Relaxed structures from a DFT study of these cases, among others:
- the reaction Ga(NMe2)* + F* + HNMe2(g) → Ga(NMe2)2* + HF(g) at a top Ga atom (originally bonded to 3 F and 2 O) on fluorinated β-Ga2O3(010), with 11.6 F per nm²
- the reaction Ga(NMe2)2* + F* → Ga vacancy + GaF(NMe2)2(g) at a top Ga atom (originally bonded to 3 F and 2 O) on fluorinated β-Ga2O3(010), with 11.6 F per nm²
- the reaction Ga* + 3 F* → Ga vacancy + GaF3(g) at a top Ga atom (originally bonded to 3 F and 2 O) on fluorinated β-Ga2O3(010), with 11.6 F per nm²
- the reaction Ga* + 3 F* + 2 HNMe2(g) → Ga vacancy + GaF(NMe2)2(g) + 2 HF(g) at a top Ga atom (originally bonded to 3 F and 2 O) on fluorinated β-Ga2O3(010), with 11.6 F per nm²
- the vacancy left by removing a top Ga atom (originally bonded to 3 F and 2 O) and 3 F on fluorinated β-Ga2O3(010), with 11.6 F per nm²
- gaseous GaF(NMe2)2
- the reaction Ga(NMe2)* + F* + Ga(NMe2)3(g) → Ga(NMe2)2* + GaF(NMe2)2(g) at a top Ga atom (originally bonded to 3 F and 2 O) on fluorinated β-Ga2O3(010), with 11.6 F per nm²
- the reaction Ga* + 3 F* + 2 Ga(NMe2)3(g) → Ga vacancy + 3 GaF(NMe2)2(g) at a top Ga atom (originally bonded to 3 F and 2 O) on fluorinated β-Ga2O3(010), with 11.6 F per nm²

They can include metastable forms and reference structures, such as a clean host or a free molecule. Learned potentials proposed many of the starting structures, and made any amorphous part.

A slab (C4F30Ga48H12N2O56), relaxed in r2SCAN+rVV10 with the first 48 atoms held:
152
Lattice="11.595 0 0 -2.9132 11.8541 0 0 0 30" pbc="T T F"
F 0.421 1.846 6.002
F 6.207 1.847 6.006
F 2.45 10.017 6.001
F 8.243 10.016 6
F 1.438 5.93 6.186
F 7.235 5.929 6.186
F 4.337 5.929 6.371
F 10.134 5.93 6.371
Ga 0.072 5.023 7.224
Ga 5.868 5.022 7.224
Ga 2.802 6.839 7.224
Ga 8.6 6.838 7.224
F 1.545 0.019 7.572
F 7.342 0.02 7.572
Ga 1.18 1.976 7.566
Ga 6.975 1.976 7.567
O 1.456 3.825 7.609
F 4.438 3.794 7.647
O 7.253 3.825 7.608
F 10.237 3.793 7.646
O 1.418 8.035 7.608
O 7.216 8.034 7.609
F -1.565 8.067 7.646
F 4.232 8.066 7.645
Ga 1.692 9.885 7.566
Ga 7.489 9.884 7.566
F 1.327 11.842 7.574
F 7.126 11.844 7.573
O 0.003 5.939 8.832
O 2.871 5.923 8.832
O 5.801 5.938 8.832
O 8.669 5.922 8.832
O 2.711 2.022 8.922
O 8.508 2.022 8.923
Ga 2.882 4.02 8.894
Ga 8.68 4.019 8.893
Ga -0.009 7.841 8.893
Ga 5.79 7.84 8.894
O 0.161 9.838 8.921
O 5.959 9.839 8.92
Ga 4.268 1.071 9.055
Ga 10.066 1.071 9.054
O 0.104 1.823 9.086
O 5.9 1.823 9.087
O 2.77 10.037 9.085
O 8.567 10.038 9.085
Ga -1.396 10.79 9.053
Ga 4.402 10.79 9.053
Ga -0.028 4.849 10.322
Ga 5.766 4.855 10.325
Ga 2.906 7.008 10.326
Ga 8.702 7.009 10.323
O 4.163 3.974 10.372
O 9.957 3.979 10.375
O -1.285 7.884 10.378
O 4.51 7.89 10.372
O 1.545 3.849 10.469
O 7.337 3.857 10.472
O 1.333 8.007 10.469
O 7.131 8.012 10.47
O 4.265 0.07 10.607
O 10.065 0.06 10.585
Ga 1.348 1.853 10.555
Ga 7.134 1.858 10.562
Ga 1.53 10.012 10.555
Ga 7.329 10.003 10.562
O -1.394 11.792 10.59
O 4.412 11.801 10.585
Ga 2.999 4.066 11.888
Ga 8.786 4.084 11.89
O 0.07 5.86 11.873
O 5.865 5.887 11.864
O 2.816 5.978 11.868
O 8.61 6.001 11.876
Ga -0.109 7.772 11.89
Ga 5.676 7.797 11.89
O 2.797 2.078 11.974
O 8.585 2.102 11.978
O 0.084 9.762 11.978
O 5.879 9.774 11.982
Ga 10.158 1.1 12.113
O 0.172 1.978 12.066
O 5.958 1.967 12.07
O 2.709 9.893 12.058
O 8.496 9.882 12.085
Ga -1.492 10.757 12.124
Ga 4.309 10.781 12.129
Ga 4.364 1.069 12.186
O 4.248 4.104 13.368
O 10.022 4.115 13.376
Ga 0.075 4.836 13.401
Ga 5.861 4.896 13.405
Ga 2.822 6.963 13.416
Ga 8.614 7.024 13.402
O 4.443 7.743 13.374
O -1.341 7.761 13.387
Ga 1.467 1.894 13.533
O 1.639 3.889 13.539
O 7.406 3.932 13.539
O 1.271 7.931 13.533
Ga 1.44 9.937 13.534
O 1.434 0.001 13.601
O 7.277 0.027 13.6
O 10.12 0.015 13.597
Ga 7.212 1.925 13.552
O 7.056 7.971 13.557
Ga 7.218 9.972 13.567
O 1.419 11.821 13.669
O 2.93 2.018 14.794
F 5.68 2.054 14.775
O 8.647 2.123 14.842
F -0.087 2.165 14.791
F 2.978 9.739 14.754
F 8.798 9.746 14.833
O 0.032 9.78 14.846
O 5.779 9.792 14.841
Ga 3.185 3.868 14.871
Ga 8.925 3.973 14.874
F 0.091 5.93 14.872
F 2.822 5.87 14.888
F 8.595 5.941 14.887
F 5.875 5.965 14.898
Ga -0.228 7.92 14.874
Ga 5.513 7.947 14.885
Ga 10.043 0.942 15.201
Ga -1.393 10.998 15.234
Ga 4.417 11.031 15.246
Ga 4.226 0.706 15.398
F 11.419 0.03 16.09
F 8.787 0.021 16.294
F 3.797 3.994 16.508
F 9.585 4.089 16.492
F -0.764 7.768 16.534
F 4.783 7.809 16.472
N 3.015 11.828 16.453
N 2.601 0.016 16.63
H 1.659 1.94 16.652
H 6.822 1.907 16.681
H 2.288 9.872 16.933
C 6.414 1.112 17.293
C 2.026 1.195 17.343
H 0.225 9.897 17.281
C 2.811 10.694 17.407
C -0.234 10.798 17.667
H 3.785 10.327 17.753
H 5.582 1.505 17.887
H 7.189 0.762 17.976
H 1.202 0.867 17.978
H 2.796 1.647 17.974
H -1.25 10.551 17.996
H 2.267 11.032 18.286
H 0.304 11.157 18.545

A molecule (C8F2Ga2H24N4), relaxed in r2SCAN+rVV10:
40
C8F2Ga2H24N4
Ga -0.329 0.642 1.031
F -1.274 -0.624 1.85
N -0.269 2.233 1.921
C -0.647 2.282 3.318
C 0.578 3.336 1.532
H -1.27 1.425 3.576
H -1.221 3.194 3.532
H 0.226 2.283 3.991
H 0.827 3.289 0.47
H 0.071 4.295 1.706
H 1.525 3.368 2.096
N -1.015 0.593 -0.837
C -2.414 0.143 -0.932
C -0.845 1.859 -1.572
H -2.558 -0.762 -0.346
H -2.679 -0.06 -1.974
H -3.088 0.915 -0.546
H -1.43 2.656 -1.102
H -1.172 1.745 -2.609
H 0.205 2.15 -1.592
Ga 0.363 -0.768 -1.341
F 1.352 -0.042 -2.621
N 1.28 -0.353 0.391
C 1.629 -1.525 1.212
C 2.467 0.499 0.201
H 0.742 -2.125 1.402
H 2.043 -1.208 2.174
H 2.374 -2.141 0.701
H 2.232 1.342 -0.448
H 3.275 -0.065 -0.273
H 2.824 0.881 1.163
N -0.182 -2.474 -1.64
C -0.982 -3.237 -0.714
C 0.173 -3.196 -2.839
H -0.461 -4.149 -0.381
H -1.933 -3.559 -1.167
H -1.224 -2.654 0.177
H -0.72 -3.514 -3.399
H 0.751 -4.104 -2.61
H 0.777 -2.571 -3.499

A molecule (C8F2Ga2H24N4), relaxed in r2SCAN+rVV10:
40
C8F2Ga2H24N4
Ga -0.516 -1.049 1.129
F -1.484 -2.504 1.409
N -1.559 0.102 -0.134
C -2.877 -0.481 -0.458
C -1.719 1.501 0.29
H -2.762 -1.516 -0.774
H -3.351 0.079 -1.268
H -3.529 -0.456 0.421
H -2.353 1.565 1.179
H -0.752 1.942 0.529
H -2.178 2.096 -0.506
N 0.203 -0.352 2.656
C -0.257 -0.821 3.947
C 0.883 0.916 2.734
H -0.941 -0.106 4.432
H 0.589 -0.974 4.63
H -0.782 -1.77 3.841
H 0.243 1.722 3.133
H 1.238 1.239 1.752
H 1.763 0.853 3.391
Ga -0.225 -0.191 -1.598
F -1.03 -1.171 -2.833
N 0.734 1.201 -2.289
C 1.337 2.247 -1.503
C 0.561 1.573 -3.677
H 0.738 3.174 -1.489
H 2.33 2.514 -1.895
H 1.477 1.935 -0.465
H -0.06 2.476 -3.795
H 0.086 0.763 -4.232
H 1.531 1.784 -4.148
N 0.726 -1.453 -0.379
C 0.589 -2.853 -0.835
C 2.144 -1.149 -0.134
H -0.458 -3.089 -1.016
H 0.973 -3.538 -0.074
H 1.145 -3.004 -1.764
H 2.727 -1.273 -1.051
H 2.551 -1.811 0.635
H 2.264 -0.121 0.207
